Relaxed crystal structures

Ba4TiNb3O12 (Im-3m), relaxed in r2SCAN:
{"group": "Im-3m", "cell": {"a": 8.151}, "sites": [["Ba", "8c", 0.25, 0.25, 0.25], ["Ti", "2a", 0, 0, 0], ["Nb", "6b", 0, 0.5, 0.5], ["O", "12e", 0.2496, 0, 0], ["O", "12d", 0.25, 0, 0.5]]}

Sr2NbVO6 (I41/amd), relaxed in r2SCAN:
{"group": "I4_1/amd", "origin": 1, "cell": {"a": 7.968, "c": 15.692}, "sites": [["Sr", "16g", 0.239, 0.239, 0], ["V", "8e", 0, 0, 0.1224], ["Nb", "8e", 0, 0, 0.3727], ["O", "4a", 0, 0, 0], ["O", "4b", 0, 0, 0.5], ["O", "8c", 0, 0.25, 0.125], ["O", "8d", 0, 0.25, 0.625], ["O", "8e", 0, 0, 0.2483], ["O", "16h", 0, 0.2542, 0.8769]]}

KSrNbMoO6 (Fddd), relaxed in r2SCAN:
{"group": "Fddd", "origin": 1, "cell": {"a": 11.267, "b": 11.263, "c": 15.999}, "sites": [["K", "16e", 0.2491, 0, 0], ["Sr", "16f", 0, 0.2471, 0], ["Mo", "16g", 0, 0, 0.1236], ["Nb", "16g", 0, 0, 0.3736], ["O", "8a", 0, 0, 0], ["O", "8b", 0, 0, 0.5], ["O", "16c", 0.125, 0.125, 0.125], ["O", "16d", 0.625, 0.625, 0.625], ["O", "16g", 0, 0, 0.2505], ["O", "32h", 0.1259, 0.8739, 0.1248]]}

K3SrNb2Mo2O12 (C2/c), relaxed in r2SCAN:
{"group": "C2/c", "cell": {"a": 11.239, "b": 11.243, "c": 9.729, "beta": 125.34}, "sites": [["Sr", "4e", 0, 0.6241, 0.25], ["K", "4e", 0, 0.1251, 0.25], ["K", "8f", 0.2498, 0.1251, 0.7495], ["Mo", "8f", 0.1217, 0.1241, 0.996], ["Nb", "8f", 0.3727, 0.1255, 0.4973], ["O", "4e", 0, 0.8732, 0.25], ["O", "4e", 0, 0.3802, 0.25], ["O", "4c", 0.25, 0.25, 0], ["O", "4a", 0, 0, 0], ["O", "4d", 0.25, 0.25, 0.5], ["O", "4b", 0, 0.5, 0], ["O", "8f", 0.2523, 0.1243, 0.2465], ["O", "8f", 0.9998, 0.2523, 0.9947], ["O", "8f", 0.253, 0.0023, 1.0013]]}

Sr2RuNbO6 (I4122), relaxed in SCAN:
{"group": "I4_122", "cell": {"a": 7.886, "c": 16.129}, "sites": [["Sr", "8d", 0.2354, 0.2354, 0], ["Sr", "8e", 0.7616, 0.2384, 0], ["Ru", "8c", 0, 0, 0.1275], ["Nb", "8c", 0, 0, 0.3749], ["O", "4a", 0, 0, 0], ["O", "4b", 0, 0, 0.5], ["O", "8f", 0.9617, 0.25, 0.125], ["O", "8f", 0.5422, 0.25, 0.125], ["O", "8c", 0, 0, 0.254], ["O", "16g", 0.256, 0.0378, 0.1277]]}

Sr2RuNbO6 (I4122), relaxed in r2SCAN:
{"group": "I4_122", "cell": {"a": 7.909, "c": 16.14}, "sites": [["Sr", "8d", 0.2355, 0.2355, 0], ["Sr", "8e", 0.762, 0.238, 0], ["Ru", "8c", 0, 0, 0.1275], ["Nb", "8c", 0, 0, 0.3749], ["O", "4a", 0, 0, 0], ["O", "4b", 0, 0, 0.5], ["O", "8f", 0.9627, 0.25, 0.125], ["O", "8f", 0.54, 0.25, 0.125], ["O", "8c", 0, 0, 0.2538], ["O", "16g", 0.2559, 0.0361, 0.1273]]}

Sr2RuNbO6 (P63/mmc), relaxed in r2SCAN:
{"group": "P6_3/mmc", "cell": {"a": 5.637, "c": 18.656}, "sites": [["Sr", "2a", 0, 0, 0], ["Sr", "4f", "1/3", "2/3", 0.1442], ["Sr", "2d", "1/3", "2/3", 0.75], ["Nb", "4f", "1/3", "2/3", 0.5641], ["Ru", "4e", 0, 0, 0.1857], ["O", "6g", 0.5, 0, 0], ["O", "12k", 0.8319, 0.6638, 0.122], ["O", "6h", 0.1668, 0.3336, 0.25]]}

Sr2RuNbO6 (P-62c), relaxed in r2SCAN:
{"group": "P-62c", "cell": {"a": 5.647, "c": 18.534}, "sites": [["Sr", "2a", 0, 0, 0], ["Sr", "4f", "1/3", "2/3", 0.1446], ["Sr", "2d", "2/3", "1/3", 0.25], ["Nb", "4f", "1/3", "2/3", 0.5638], ["Ru", "4e", 0, 0, 0.1854], ["O", "6g", 0.456, 0, 0], ["O", "12i", 0.8732, 0.6619, 0.1217], ["O", "6h", 0.1184, 0.3303, 0.25]]}
